Relaxed crystal structures

Hf3Ti2Ga4 (P63/mcm), relaxed in r2SCAN:
{"group": "P6_3/mcm", "cell": {"a": 8.135, "c": 5.562}, "sites": [["Ti", "4d", "1/3", "2/3", 0], ["Hf", "6g", 0.2797, 0, 0.25], ["Ga", "6g", 0.6151, 0, 0.25], ["Ga", "2b", 0, 0, 0]]}
